Relaxed structures from a DFT study of the reaction MoCl5 → MoCl4* + Cl* (dissociative adsorption) on bare Nb(110)

They can include metastable forms and reference structures, such as a clean host or a free molecule. Learned potentials proposed many of the starting structures, and made any amorphous part.

A slab (Nb64), relaxed in r2SCAN+rVV10 with the first 32 atoms held:
64
Lattice="11.4108 0 0 -3.8036 10.7582 0 0 0 27.5" pbc="T T F"
Nb 0.951 1.345 6
Nb 3.804 1.345 6
Nb 6.656 1.345 6
Nb 9.509 1.345 6
Nb 0 4.034 6
Nb 2.853 4.034 6
Nb 5.705 4.034 6
Nb 8.558 4.034 6
Nb -0.951 6.724 6
Nb 1.902 6.724 6
Nb 4.755 6.724 6
Nb 7.607 6.724 6
Nb -1.902 9.413 6
Nb 0.951 9.413 6
Nb 3.804 9.413 6
Nb 6.656 9.413 6
Nb 0 0 8.329
Nb 2.853 0 8.329
Nb 5.705 0 8.329
Nb 8.558 0 8.329
Nb -0.951 2.69 8.329
Nb 1.902 2.69 8.329
Nb 4.755 2.69 8.329
Nb 7.607 2.69 8.329
Nb -1.902 5.379 8.329
Nb 0.951 5.379 8.329
Nb 3.804 5.379 8.329
Nb 6.656 5.379 8.329
Nb -2.853 8.069 8.329
Nb 0 8.069 8.329
Nb 2.853 8.069 8.329
Nb 5.705 8.069 8.329
Nb 0.951 1.344 10.661
Nb 3.804 1.345 10.662
Nb 6.657 1.344 10.663
Nb 9.509 1.345 10.663
Nb 0 4.034 10.663
Nb 2.853 4.034 10.662
Nb 5.706 4.034 10.662
Nb 8.56 4.033 10.664
Nb -0.95 6.724 10.664
Nb 1.902 6.724 10.664
Nb 4.755 6.723 10.663
Nb 7.608 6.723 10.663
Nb -1.902 9.414 10.663
Nb 0.951 9.413 10.665
Nb 3.803 9.413 10.664
Nb 6.656 9.414 10.662
Nb 0.001 -0.001 12.895
Nb 2.851 0.002 12.897
Nb 5.706 -0.001 12.896
Nb 8.557 0.002 12.897
Nb -0.95 2.688 12.898
Nb 1.904 2.687 12.895
Nb 4.753 2.691 12.896
Nb 7.61 2.688 12.897
Nb -1.899 5.378 12.897
Nb 0.951 5.379 12.897
Nb 3.806 5.377 12.895
Nb 6.658 5.378 12.896
Nb 0.001 8.068 12.897
Nb 2.854 8.068 12.898
Nb 5.707 8.068 12.895
Nb 8.556 8.071 12.896

A slab (Cl5MoNb64), relaxed in r2SCAN+rVV10 with the first 32 atoms held:
70
Lattice="11.4108 0 0 -3.8036 10.7582 0 0 0 27.5" pbc="T T F"
Nb 0.951 1.345 6
Nb 3.804 1.345 6
Nb 6.656 1.345 6
Nb 9.509 1.345 6
Nb 0 4.034 6
Nb 2.853 4.034 6
Nb 5.705 4.034 6
Nb 8.558 4.034 6
Nb -0.951 6.724 6
Nb 1.902 6.724 6
Nb 4.755 6.724 6
Nb 7.607 6.724 6
Nb -1.902 9.413 6
Nb 0.951 9.413 6
Nb 3.804 9.413 6
Nb 6.656 9.413 6
Nb 0 0 8.329
Nb 2.853 0 8.329
Nb 5.705 0 8.329
Nb 8.558 0 8.329
Nb -0.951 2.69 8.329
Nb 1.902 2.69 8.329
Nb 4.755 2.69 8.329
Nb 7.607 2.69 8.329
Nb -1.902 5.379 8.329
Nb 0.951 5.379 8.329
Nb 3.804 5.379 8.329
Nb 6.656 5.379 8.329
Nb -2.853 8.069 8.329
Nb 0 8.069 8.329
Nb 2.853 8.069 8.329
Nb 5.705 8.069 8.329
Nb 9.501 1.333 10.631
Nb 7.615 6.736 10.628
Nb -1.91 9.402 10.628
Nb 3.812 9.425 10.63
Nb 6.656 9.414 10.605
Nb 0.953 1.348 10.658
Nb 3.815 1.323 10.671
Nb 6.655 1.346 10.679
Nb -0.025 4.038 10.671
Nb 2.853 4.034 10.68
Nb 5.73 4.031 10.671
Nb 8.559 4.035 10.669
Nb -0.949 6.723 10.679
Nb 1.891 6.746 10.671
Nb 4.752 6.72 10.657
Nb 0.951 9.413 10.669
Nb 1.852 2.619 12.931
Nb 7.7 2.63 12.922
Nb 10.389 2.668 12.935
Nb 3.853 5.449 12.93
Nb 6.728 5.401 12.934
Nb 9.416 5.439 12.921
Nb -0.086 8.136 12.922
Nb 2.849 8.142 12.935
Nb 5.732 8.106 12.85
Nb 8.533 8.087 12.902
Nb -0.947 10.684 12.934
Nb 1.988 10.692 12.921
Nb 4.78 10.74 12.906
Nb 7.581 10.721 12.851
Nb 4.76 2.686 13.028
Nb 0.946 5.383 13.028
Cl 3.373 1.528 14.913
Cl 0.315 3.69 14.914
Mo 2.852 4.035 14.884
Cl 5.388 4.38 14.914
Cl 2.333 6.542 14.915
Cl 2.854 4.033 17.256

A slab (Cl5MoNb64), relaxed in r2SCAN+rVV10 with the first 32 atoms held:
70
Lattice="11.4108 0 0 -3.8036 10.7582 0 0 0 27.5" pbc="T T F"
Nb 0.951 1.345 6
Nb 3.804 1.345 6
Nb 6.656 1.345 6
Nb 9.509 1.345 6
Nb 0 4.034 6
Nb 2.853 4.034 6
Nb 5.705 4.034 6
Nb 8.558 4.034 6
Nb -0.951 6.724 6
Nb 1.902 6.724 6
Nb 4.754 6.724 6
Nb 7.607 6.724 6
Nb -1.902 9.413 6
Nb 0.951 9.413 6
Nb 3.804 9.413 6
Nb 6.656 9.413 6
Nb 0 0 8.329
Nb 2.853 0 8.329
Nb 5.705 0 8.329
Nb 8.558 0 8.329
Nb -0.951 2.69 8.329
Nb 1.902 2.69 8.329
Nb 4.754 2.69 8.329
Nb 7.607 2.69 8.329
Nb -1.902 5.379 8.329
Nb 0.951 5.379 8.329
Nb 3.804 5.379 8.329
Nb 6.656 5.379 8.329
Nb -2.853 8.069 8.329
Nb 0 8.069 8.329
Nb 2.853 8.069 8.329
Nb 5.705 8.069 8.329
Nb 8.566 4.046 10.629
Nb -0.96 6.712 10.628
Nb 4.764 6.735 10.628
Nb 7.608 6.724 10.602
Nb 6.649 9.401 10.627
Nb 0.926 1.347 10.671
Nb 3.804 1.345 10.68
Nb 6.681 1.341 10.671
Nb 9.509 1.344 10.669
Nb 0 4.034 10.679
Nb 5.704 4.032 10.657
Nb 2.841 4.057 10.671
Nb 1.902 6.724 10.669
Nb -1.9 9.416 10.656
Nb 0.962 9.39 10.671
Nb 3.803 9.413 10.679
Nb 7.679 2.711 12.933
Nb 10.368 2.748 12.922
Nb 4.804 2.759 12.929
Nb 0.863 5.447 12.923
Nb 6.685 5.417 12.851
Nb 9.481 5.4 12.905
Nb 3.801 5.455 12.931
Nb 0.002 7.993 12.932
Nb 2.94 8 12.924
Nb 5.734 8.048 12.903
Nb 8.53 8.031 12.852
Nb -1 10.688 12.929
Nb 4.848 10.699 12.924
Nb 7.535 10.734 12.932
Nb 1.895 2.695 13.025
Nb 1.91 10.752 13.028
Cl 1.269 1.001 14.911
Mo 3.804 1.345 14.885
Cl 6.34 1.688 14.912
Cl 3.282 3.85 14.911
Cl 0.521 9.597 14.912
Cl 3.803 1.347 17.257

A slab (Cl5MoNb64), relaxed in r2SCAN+rVV10 with the first 32 atoms held:
70
Lattice="11.4108 0 0 -3.8036 10.7582 0 0 0 27.5" pbc="T T F"
Nb 0.951 1.345 6
Nb 3.804 1.345 6
Nb 6.656 1.345 6
Nb 9.509 1.345 6
Nb 0 4.034 6
Nb 2.853 4.034 6
Nb 5.705 4.034 6
Nb 8.558 4.034 6
Nb -0.951 6.724 6
Nb 1.902 6.724 6
Nb 4.755 6.724 6
Nb 7.607 6.724 6
Nb -1.902 9.413 6
Nb 0.951 9.413 6
Nb 3.804 9.413 6
Nb 6.656 9.413 6
Nb 0 0 8.329
Nb 2.853 0 8.329
Nb 5.705 0 8.329
Nb 8.558 0 8.329
Nb -0.951 2.69 8.329
Nb 1.902 2.69 8.329
Nb 4.755 2.69 8.329
Nb 7.607 2.69 8.329
Nb -1.902 5.379 8.329
Nb 0.951 5.379 8.329
Nb 3.804 5.379 8.329
Nb 6.656 5.379 8.329
Nb -2.853 8.069 8.329
Nb 0 8.069 8.329
Nb 2.853 8.069 8.329
Nb 5.705 8.069 8.329
Nb 0.949 1.334 10.621
Nb 3.794 1.344 10.645
Nb 9.522 1.336 10.604
Nb 6.669 1.358 10.641
Nb 8.55 4.018 10.641
Nb 7.605 6.734 10.646
Nb 6.666 9.419 10.621
Nb 0.005 4.034 10.657
Nb 2.869 4.015 10.675
Nb 5.701 4.038 10.731
Nb -0.984 6.729 10.667
Nb 1.892 6.731 10.67
Nb 4.778 6.716 10.675
Nb -1.905 9.416 10.672
Nb 0.936 9.444 10.667
Nb 3.806 9.409 10.657
Nb 10.47 2.628 12.85
Nb 8.619 0.012 12.85
Nb 11.401 0.006 12.903
Nb 2.763 0.083 12.92
Nb 5.694 0.066 12.903
Nb 1.924 2.636 12.938
Nb 7.69 2.631 12.938
Nb 0.898 5.342 12.932
Nb 9.444 5.368 12.903
Nb 2.871 8.131 12.932
Nb 5.764 8.067 12.938
Nb 8.45 8.125 12.921
Nb 4.796 2.596 12.997
Nb 3.738 5.426 13.034
Nb 6.76 5.371 12.998
Nb -0.04 8.097 13.023
Cl 6.212 3.676 14.854
Mo 1.873 6.745 14.859
Cl 2.37 4.273 14.982
Cl -0.62 6.405 14.95
Cl 4.369 7.1 14.983
Cl 1.362 9.209 14.95

A slab (Cl5MoNb64), relaxed in r2SCAN+rVV10 with the first 32 atoms held:
70
Lattice="11.4108 0 0 -3.8036 10.7582 0 0 0 27.5" pbc="T T F"
Nb 0.951 1.345 6
Nb 3.804 1.345 6
Nb 6.656 1.345 6
Nb 9.509 1.345 6
Nb 0 4.034 6
Nb 2.853 4.034 6
Nb 5.705 4.034 6
Nb 8.558 4.034 6
Nb -0.951 6.724 6
Nb 1.902 6.724 6
Nb 4.755 6.724 6
Nb 7.607 6.724 6
Nb -1.902 9.413 6
Nb 0.951 9.413 6
Nb 3.804 9.413 6
Nb 6.656 9.413 6
Nb 0 0 8.329
Nb 2.853 0 8.329
Nb 5.705 0 8.329
Nb 8.558 0 8.329
Nb -0.951 2.69 8.329
Nb 1.902 2.69 8.329
Nb 4.755 2.69 8.329
Nb 7.607 2.69 8.329
Nb -1.902 5.379 8.329
Nb 0.951 5.379 8.329
Nb 3.804 5.379 8.329
Nb 6.656 5.379 8.329
Nb -2.853 8.069 8.329
Nb 0 8.069 8.329
Nb 2.853 8.069 8.329
Nb 5.705 8.069 8.329
Nb 0.968 1.334 10.642
Nb 6.664 1.349 10.618
Nb -0.982 6.748 10.593
Nb 1.884 6.73 10.622
Nb 7.611 6.718 10.616
Nb -1.914 9.404 10.604
Nb 0.921 9.424 10.642
Nb 3.768 1.339 10.664
Nb 9.566 1.335 10.652
Nb -0.004 4.042 10.677
Nb 5.711 4.027 10.71
Nb 8.573 4.037 10.687
Nb 4.757 6.709 10.655
Nb 3.833 9.413 10.684
Nb 6.662 9.4 10.65
Nb 2.851 4.033 10.758
Nb 1.896 10.706 12.831
Nb -0.831 2.572 12.928
Nb 0.844 5.535 12.879
Nb 6.625 5.468 12.934
Nb 2.862 7.985 12.897
Nb 5.766 7.985 12.908
Nb -0.102 8.087 12.882
Nb 8.548 8.055 12.907
Nb -3.708 10.689 12.889
Nb 4.781 2.585 13.04
Nb 7.697 2.67 13.003
Nb -1.935 5.48 12.969
Nb 3.727 5.464 13.019
Nb -0.979 10.695 12.97
Nb 4.878 10.753 12.994
Nb 1.812 2.703 13.062
Mo 6.574 1.342 14.73
Cl 9.442 3.818 14.839
Cl 3.202 1.512 14.922
Cl 2.126 4.576 14.852
Cl 3.412 9.698 14.868
Cl 6.06 3.823 14.956

A slab (Cl5MoNb64), relaxed in r2SCAN+rVV10 with the first 32 atoms held:
70
Lattice="11.4108 0 0 -3.8036 10.7582 0 0 0 27.5" pbc="T T F"
Nb 0.951 1.345 6
Nb 3.804 1.345 6
Nb 6.656 1.345 6
Nb 9.509 1.345 6
Nb 0 4.034 6
Nb 2.853 4.034 6
Nb 5.705 4.034 6
Nb 8.558 4.034 6
Nb -0.951 6.724 6
Nb 1.902 6.724 6
Nb 4.755 6.724 6
Nb 7.607 6.724 6
Nb -1.902 9.413 6
Nb 0.951 9.413 6
Nb 3.804 9.413 6
Nb 6.656 9.413 6
Nb 0 0 8.329
Nb 2.853 0 8.329
Nb 5.705 0 8.329
Nb 8.558 0 8.329
Nb -0.951 2.69 8.329
Nb 1.902 2.69 8.329
Nb 4.755 2.69 8.329
Nb 7.607 2.69 8.329
Nb -1.902 5.379 8.329
Nb 0.951 5.379 8.329
Nb 3.804 5.379 8.329
Nb 6.656 5.379 8.329
Nb -2.853 8.069 8.329
Nb 0 8.069 8.329
Nb 2.853 8.069 8.329
Nb 5.705 8.069 8.329
Nb 9.493 1.352 10.64
Nb -0.022 4.042 10.622
Nb 5.73 4.016 10.639
Nb 8.576 4.048 10.578
Nb -0.947 6.702 10.65
Nb 7.615 6.703 10.608
Nb 0.949 9.4 10.579
Nb 0.928 1.355 10.673
Nb 3.791 1.38 10.692
Nb 6.665 1.354 10.663
Nb 2.853 4.036 10.671
Nb 1.918 6.699 10.692
Nb 4.776 6.713 10.7
Nb -1.902 9.433 10.674
Nb 3.811 9.419 10.727
Nb 6.672 9.408 10.664
Nb -0.041 8.029 12.842
Nb 5.681 0.011 12.868
Nb 11.331 0.06 12.852
Nb 10.39 2.732 12.894
Nb 1.767 2.774 12.928
Nb 7.691 2.756 12.938
Nb 3.98 5.265 12.916
Nb 6.757 5.325 12.877
Nb 9.5 5.335 12.906
Nb 5.887 7.988 12.944
Nb 8.521 8.042 12.937
Nb 8.628 0.003 13.034
Nb 4.752 2.762 13.045
Nb 0.937 5.339 12.979
Nb 2.844 0.064 13.065
Nb 2.825 8.059 13.119
Mo 1.09 9.221 14.638
Cl 6.683 1.382 14.79
Cl 3.153 1.953 14.894
Cl 2.519 6.049 14.873
Cl 4.591 8.979 14.898
Cl -1.575 9.07 14.897

A slab (Cl5MoNb64), relaxed in r2SCAN+rVV10 with the first 32 atoms held:
70
Lattice="11.4108 0 0 -3.8036 10.7582 0 0 0 27.5" pbc="T T F"
Nb 0.951 1.345 6
Nb 3.804 1.345 6
Nb 6.656 1.345 6
Nb 9.509 1.345 6
Nb 0 4.034 6
Nb 2.853 4.034 6
Nb 5.705 4.034 6
Nb 8.558 4.034 6
Nb -0.951 6.724 6
Nb 1.902 6.724 6
Nb 4.754 6.724 6
Nb 7.607 6.724 6
Nb -1.902 9.413 6
Nb 0.951 9.413 6
Nb 3.804 9.413 6
Nb 6.656 9.413 6
Nb 0 0 8.329
Nb 2.853 0 8.329
Nb 5.705 0 8.329
Nb 8.558 0 8.329
Nb -0.951 2.69 8.329
Nb 1.902 2.69 8.329
Nb 4.754 2.69 8.329
Nb 7.607 2.69 8.329
Nb -1.902 5.379 8.329
Nb 0.951 5.379 8.329
Nb 3.804 5.379 8.329
Nb 6.656 5.379 8.329
Nb -2.853 8.069 8.329
Nb 0 8.069 8.329
Nb 2.853 8.069 8.329
Nb 5.705 8.069 8.329
Nb 0.953 1.336 10.645
Nb 0.008 4.051 10.641
Nb -0.964 6.734 10.603
Nb 1.888 6.712 10.641
Nb 4.764 6.725 10.645
Nb 7.609 6.735 10.62
Nb -1.911 9.408 10.62
Nb 6.666 1.338 10.67
Nb 9.542 1.34 10.667
Nb 3.78 1.353 10.674
Nb 2.857 4.032 10.731
Nb 8.553 4.035 10.657
Nb 5.69 4.054 10.675
Nb 0.949 9.419 10.657
Nb 3.819 9.384 10.667
Nb 6.66 9.411 10.672
Nb 2.796 0.002 12.938
Nb -0.886 2.7 12.902
Nb 7.66 2.728 12.932
Nb -1.912 5.442 12.851
Nb 0.868 5.438 12.938
Nb 6.636 5.433 12.937
Nb 2.864 8.004 12.902
Nb 5.796 7.985 12.92
Nb -2.841 8.061 12.904
Nb -0.063 8.058 12.851
Nb -3.694 10.702 12.92
Nb 1.883 10.696 12.932
Nb 4.822 2.642 13.034
Nb 1.798 2.698 12.996
Nb 3.762 5.475 12.997
Nb 4.795 10.729 13.023
Mo 6.685 1.325 14.858
Cl 9.178 1.663 14.949
Cl 2.348 4.392 14.853
Cl 3.393 9.619 14.949
Cl 4.189 0.97 14.983
Cl 6.187 3.797 14.982
